Relaxed structures from a DFT study of the Σ5 (001) twist grain boundary in fcc Au

They can include metastable forms and reference structures, such as a clean host or a free molecule. Learned potentials proposed many of the starting structures, and made any amorphous part.

The boundary's supercell (Au150), relaxed in r2SCAN:
150
Lattice="6.5214 6.5214 0 -6.5214 6.5214 0 1.8342 -0.6117 31.5686" pbc="T T T"
Au 0.001 3.26 -0.001
Au -3.913 4.564 0.012
Au 2.609 4.565 0.012
Au -1.304 5.869 -0.001
Au 5.217 5.87 -0.001
Au -5.217 7.173 0.001
Au 1.304 7.174 0.001
Au -0.001 9.782 0.001
Au -0.659 1.327 2.053
Au 1.95 2.617 2.064
Au -1.956 3.927 2.062
Au 0.635 5.236 2.064
Au -3.262 6.551 2.06
Au 3.26 6.552 2.06
Au -0.66 7.848 2.053
Au 1.95 9.138 2.064
Au -1.958 10.449 2.063
Au 0.634 11.758 2.065
Au -3.927 4.603 4.049
Au 2.594 4.604 4.05
Au -1.285 5.942 4.143
Au 5.236 5.944 4.144
Au -5.267 7.241 4.147
Au 1.254 7.241 4.146
Au -0.042 3.261 4.155
Au -2.585 8.486 4.151
Au 3.937 8.487 4.15
Au -0.044 9.783 4.154
Au 2.001 2.679 6.134
Au -1.995 4.025 6.13
Au 0.652 5.212 6.136
Au -3.335 6.551 6.126
Au 3.184 6.554 6.127
Au 1.998 9.202 6.131
Au -1.996 10.55 6.13
Au 0.652 11.734 6.135
Au -0.678 1.365 6.491
Au -0.68 7.887 6.491
Au -3.946 4.629 8.26
Au 2.574 4.63 8.261
Au 1.24 1.963 8.619
Au -1.289 3.301 8.626
Au -0.103 5.951 8.618
Au 6.42 5.95 8.618
Au -2.635 7.295 8.619
Au 3.888 7.294 8.619
Au 1.241 8.484 8.617
Au -1.289 9.823 8.625
Au 3.182 2.697 10.605
Au 0.64 3.997 10.607
Au -2.041 5.239 10.603
Au 4.481 5.24 10.603
Au -4.584 6.537 10.6
Au 1.937 6.537 10.599
Au 3.181 9.217 10.605
Au 0.641 10.518 10.605
Au -0.699 1.354 10.701
Au -0.7 7.876 10.699
Au 1.261 1.998 12.69
Au -1.36 3.308 12.69
Au -3.966 4.606 12.697
Au 2.555 4.607 12.697
Au -0.054 5.901 12.69
Au 6.469 5.9 12.691
Au -2.671 7.211 12.689
Au 3.851 7.21 12.689
Au 1.261 8.519 12.689
Au -1.36 9.83 12.689
Au -0.71 1.331 14.742
Au -0.71 7.853 14.742
Au 3.2 2.638 14.755
Au 0.595 3.942 14.756
Au -2.016 5.24 14.758
Au 4.505 5.24 14.759
Au -4.622 6.547 14.756
Au 1.899 6.547 14.756
Au 3.2 9.158 14.756
Au 0.595 10.463 14.756
Au 1.239 1.968 16.813
Au -1.365 3.273 16.813
Au 2.544 4.579 16.827
Au -0.065 5.884 16.813
Au 6.456 5.884 16.813
Au -2.671 7.191 16.81
Au 3.851 7.191 16.81
Au 1.24 8.489 16.813
Au -1.366 9.794 16.813
Au 2.544 11.1 16.826
Au 3.194 2.601 18.879
Au 0.573 3.912 18.88
Au -2.016 5.221 18.879
Au 4.505 5.22 18.88
Au -4.634 6.531 18.878
Au 1.888 6.53 18.878
Au -0.721 7.824 18.871
Au 5.8 7.825 18.871
Au 3.194 9.123 18.878
Au 0.573 10.433 18.879
Au 2.534 4.555 20.87
Au 2.533 11.077 20.868
Au 1.193 1.913 20.963
Au -1.347 3.214 20.964
Au -0.103 5.894 20.97
Au 6.418 5.894 20.969
Au -2.647 7.191 20.966
Au 3.875 7.192 20.966
Au 1.194 8.434 20.962
Au -1.347 9.734 20.964
Au 3.123 2.608 22.944
Au -2.054 5.137 22.949
Au 4.469 5.136 22.95
Au 3.123 9.13 22.943
Au 0.594 10.468 22.949
Au 0.593 3.947 22.951
Au -4.586 6.481 22.951
Au 1.938 6.481 22.951
Au -0.74 7.801 23.308
Au 5.78 7.802 23.309
Au 2.514 4.544 25.078
Au 2.512 11.066 25.077
Au 1.182 0.697 25.433
Au 3.83 1.882 25.438
Au -0.164 3.23 25.437
Au -1.35 5.877 25.442
Au 5.17 5.88 25.443
Au 1.182 7.219 25.433
Au 3.829 8.406 25.439
Au -0.167 9.753 25.435
Au 1.878 2.648 27.415
Au -2.103 3.945 27.418
Au 4.419 3.945 27.417
Au 0.58 5.19 27.422
Au 7.101 5.19 27.421
Au -3.401 6.487 27.424
Au 3.119 6.489 27.425
Au 1.876 9.17 27.414
Au -0.76 7.827 27.518
Au 5.761 7.828 27.519
Au 1.2 0.673 29.503
Au 3.792 1.982 29.506
Au -0.116 3.293 29.505
Au 2.494 4.583 29.515
Au -1.426 5.879 29.509
Au 5.096 5.88 29.509
Au 1.199 7.195 29.504
Au 3.79 8.504 29.507
Au -0.116 9.814 29.504
Au 2.493 11.104 29.515
Au -0.775 7.866 31.557
Au 5.747 7.867 31.556

The boundary's supercell (Au148), relaxed in r2SCAN:
148
Lattice="6.5214 6.5214 0 -6.5214 6.5214 0 1.8342 -0.6117 31.5686" pbc="T T T"
Au 0.003 3.248 0.011
Au 2.613 4.565 0.008
Au 5.224 5.874 -0.001
Au -5.224 7.168 0.001
Au 1.308 7.178 0.005
Au 3.919 8.478 0.003
Au -0.591 1.319 2.101
Au 2.005 2.619 2.091
Au -1.891 3.925 2.088
Au 0.699 5.232 2.072
Au -3.219 6.549 2.065
Au 3.325 6.552 2.091
Au -0.604 7.862 2.061
Au 2.009 9.162 2.069
Au -1.901 10.464 2.072
Au 0.701 11.769 2.098
Au -3.808 4.62 4.11
Au 2.71 4.588 4.099
Au -1.195 5.94 4.124
Au 1.387 7.254 4.133
Au 0.095 3.256 4.228
Au 5.361 5.928 4.212
Au -5.105 7.259 4.235
Au -2.488 8.508 4.174
Au 4.048 8.511 4.188
Au 0.063 9.837 4.173
Au 3.311 6.498 6.119
Au 2.199 2.726 6.207
Au -1.858 4.099 6.169
Au 0.795 5.235 6.22
Au -0.471 7.93 6.217
Au 0.864 11.765 6.169
Au 2.191 9.18 6.251
Au -3.159 6.581 6.363
Au -1.715 10.627 6.44
Au -0.623 1.387 6.484
Au -2.333 8.53 8.224
Au -0.809 6.022 8.316
Au -4.058 4.587 8.39
Au 2.615 4.609 8.378
Au 6.245 5.892 8.539
Au 1.182 1.947 8.615
Au 0.986 8.388 8.577
Au -1.42 3.217 8.67
Au 3.739 7.28 8.65
Au 0.519 4.039 10.53
Au -4.699 6.48 10.532
Au 0.433 10.456 10.472
Au 3.04 2.656 10.63
Au -2.174 5.224 10.592
Au 4.386 5.188 10.577
Au 1.783 6.517 10.557
Au -0.886 7.835 10.564
Au 3.009 9.19 10.608
Au -0.77 1.303 10.681
Au -0.137 5.897 12.649
Au -2.759 7.189 12.645
Au 1.148 8.499 12.645
Au -1.435 9.793 12.63
Au 1.173 1.963 12.689
Au -1.413 3.285 12.663
Au -4.053 4.583 12.682
Au 2.469 4.609 12.679
Au 6.382 5.855 12.662
Au 3.774 7.221 12.678
Au -0.738 1.314 14.746
Au 3.178 2.632 14.738
Au -2.03 5.241 14.744
Au 4.472 5.229 14.745
Au -4.645 6.534 14.75
Au 1.868 6.55 14.744
Au -0.744 7.845 14.731
Au 3.173 9.164 14.749
Au 0.555 10.448 14.741
Au 0.571 3.937 14.752
Au 1.279 1.984 16.828
Au -1.339 3.267 16.82
Au 2.578 4.587 16.837
Au -0.034 5.881 16.825
Au 6.479 5.897 16.819
Au -2.638 7.202 16.823
Au 3.864 7.19 16.824
Au 1.263 8.494 16.817
Au -1.343 9.799 16.83
Au 2.572 11.117 16.823
Au 3.27 2.638 18.938
Au 0.687 3.932 18.924
Au -1.94 5.211 18.89
Au 4.593 5.242 18.924
Au 1.971 6.534 18.92
Au -4.548 6.576 18.906
Au -0.634 7.822 18.89
Au 5.887 7.848 18.887
Au 3.247 9.147 18.905
Au 0.662 10.468 18.88
Au -1.206 9.775 20.938
Au 2.604 11.128 20.888
Au -1.175 3.241 20.961
Au 2.72 4.596 21.005
Au 0.051 5.914 21.012
Au 6.533 5.951 21.037
Au -2.552 7.244 20.992
Au 4.008 7.207 20.977
Au 1.315 8.392 21.038
Au 1.402 1.975 21.097
Au -1.905 5.151 22.919
Au 3.254 9.214 22.899
Au 0.848 4.043 22.992
Au -4.411 6.539 23.029
Au 0.652 10.484 22.953
Au -0.781 7.822 23.191
Au 5.892 7.844 23.179
Au 4.167 3.901 23.344
Au 2.643 6.409 23.252
Au 3.549 1.805 25.128
Au 2.458 11.044 25.084
Au 4.994 5.85 25.206
Au -0.357 3.251 25.318
Au 1.039 7.196 25.349
Au 0.97 0.667 25.399
Au 2.306 4.502 25.352
Au -1.477 5.933 25.45
Au 3.692 8.332 25.4
Au -0.365 9.705 25.361
Au 6.939 5.173 27.334
Au 1.739 9.175 27.341
Au 1.771 2.594 27.396
Au -2.214 3.92 27.381
Au 4.322 3.923 27.394
Au 0.447 5.177 27.436
Au -3.527 6.503 27.357
Au 3.029 6.491 27.444
Au -0.876 7.843 27.47
Au 5.642 7.812 27.458
Au 1.133 0.662 29.471
Au 3.735 1.967 29.497
Au -0.174 3.269 29.499
Au 2.438 4.569 29.507
Au -1.491 5.879 29.478
Au 5.054 5.882 29.503
Au 1.136 7.199 29.497
Au 3.725 8.506 29.481
Au -0.171 9.812 29.478
Au 2.425 11.112 29.468
Au -2.085 3.953 31.565
Au 0.526 5.253 31.564
Au -0.778 7.866 31.561
Au 1.831 9.183 31.558

The boundary's supercell (Au152), relaxed in r2SCAN:
152
Lattice="6.5214 6.5214 0 -6.5214 6.5214 0 1.8342 -0.6117 31.5686" pbc="T T T"
Au 0.068 3.294 0.038
Au 2.625 4.541 0.013
Au 5.188 5.846 0.003
Au 1.28 7.124 0.044
Au 3.908 8.465 0.032
Au -0.65 1.314 1.985
Au -1.905 3.999 1.982
Au -3.218 6.542 1.97
Au -0.669 7.842 2.05
Au 1.892 9.143 1.957
Au 0.592 11.688 1.975
Au 1.983 2.693 2.115
Au 3.233 6.449 2.102
Au -1.994 10.449 2.138
Au 0.683 5.22 2.162
Au 3.86 8.549 3.849
Au -5.195 7.136 3.864
Au -3.927 4.587 3.951
Au -0.026 3.215 4.132
Au 5.206 5.953 4.126
Au 1.274 7.218 4.105
Au -2.604 8.492 4.118
Au -1.227 5.937 4.157
Au -0.104 9.775 4.151
Au 2.589 4.595 4.465
Au -3.325 6.511 6.043
Au 1.972 9.214 6.038
Au -2.046 4.082 6.064
Au 0.692 11.64 6.071
Au 0.657 1.34 6.36
Au -0.677 7.866 6.361
Au 4.506 7.867 6.363
Au 3.199 2.701 6.683
Au 0.69 4.079 6.661
Au 4.477 5.13 6.663
Au 1.967 6.509 6.685
Au -3.941 4.603 8.264
Au -1.332 3.233 8.598
Au -0.128 5.945 8.569
Au 6.487 5.972 8.599
Au -2.626 7.229 8.617
Au 1.259 8.499 8.615
Au -1.239 9.777 8.569
Au 2.576 4.6 8.775
Au 1.31 2.042 8.866
Au 3.842 7.159 8.866
Au -2.033 5.245 10.578
Au -4.582 6.48 10.628
Au 3.2 9.238 10.626
Au 0.648 10.472 10.581
Au -0.69 1.336 10.74
Au 0.554 4.008 10.737
Au 4.584 5.184 10.735
Au -0.69 7.857 10.682
Au 3.271 2.635 10.763
Au 1.867 6.558 10.759
Au 1.26 1.976 12.722
Au -1.383 3.305 12.718
Au -3.962 4.59 12.706
Au 2.561 4.595 12.748
Au 6.506 5.88 12.719
Au -2.665 7.171 12.717
Au 3.864 7.209 12.72
Au 1.264 8.532 12.719
Au -0.087 5.915 12.753
Au -1.314 9.791 12.756
Au -0.708 1.328 14.742
Au 3.204 2.623 14.761
Au 0.588 3.937 14.757
Au -2.026 5.234 14.779
Au 4.518 5.241 14.758
Au -4.618 6.538 14.766
Au 1.9 6.553 14.761
Au -0.711 7.847 14.784
Au 3.201 9.157 14.766
Au 0.608 10.46 14.781
Au 1.226 1.971 16.788
Au -1.367 3.274 16.803
Au 2.545 4.584 16.785
Au -0.065 5.878 16.807
Au 6.452 5.893 16.803
Au -2.683 7.19 16.81
Au 3.86 7.197 16.79
Au 1.247 8.494 16.811
Au -1.369 9.808 16.808
Au 2.542 11.103 16.826
Au 3.148 2.64 18.812
Au -2.03 5.222 18.848
Au 1.922 6.516 18.815
Au -4.671 6.551 18.85
Au -0.727 7.836 18.821
Au 0.574 10.455 18.846
Au 0.571 3.899 18.85
Au 4.499 5.26 18.851
Au 5.796 7.841 18.863
Au 3.217 9.126 18.85
Au -0.033 5.873 20.81
Au -2.75 7.247 20.834
Au 1.28 8.423 20.831
Au -1.437 9.796 20.806
Au 2.524 11.095 20.829
Au -1.365 3.193 20.942
Au 2.524 4.574 20.887
Au 6.416 5.951 20.941
Au 1.186 1.959 20.987
Au 3.868 7.186 20.99
Au -2.008 5.272 22.703
Au 0.524 10.389 22.703
Au -0.742 7.831 22.794
Au 3.073 2.654 23
Au 0.575 3.932 22.954
Au 4.46 5.202 22.951
Au -4.653 6.459 22.97
Au 1.962 6.486 23
Au 3.166 9.198 22.971
Au 5.776 7.828 23.305
Au -0.133 5.922 24.884
Au -2.643 7.301 24.906
Au 1.144 8.352 24.908
Au -1.365 9.73 24.885
Au -2.672 4.564 25.206
Au 2.512 4.565 25.207
Au 1.177 11.091 25.209
Au 1.142 0.791 25.498
Au -0.138 3.218 25.531
Au 5.159 5.92 25.526
Au 3.88 8.349 25.505
Au -0.755 7.836 27.104
Au 1.938 2.657 27.418
Au -3.371 6.478 27.442
Au 3.061 6.494 27.412
Au 1.86 9.216 27.437
Au 4.438 3.939 27.451
Au 0.56 5.213 27.464
Au 5.761 7.844 27.618
Au -2.026 3.883 27.72
Au 7.03 5.295 27.704
Au 3.828 1.982 29.43
Au 1.151 7.211 29.406
Au 2.504 4.589 29.519
Au -1.399 5.982 29.467
Au -0.148 9.738 29.454
Au 1.242 0.743 29.594
Au -0.058 3.288 29.612
Au 5.052 5.889 29.599
Au 3.739 8.432 29.586
Au 2.484 11.117 29.584
Au -2.074 3.966 31.536
Au 0.554 5.307 31.525
Au 1.766 9.137 31.53
Au -3.353 6.585 31.565
Au -0.79 7.89 31.556
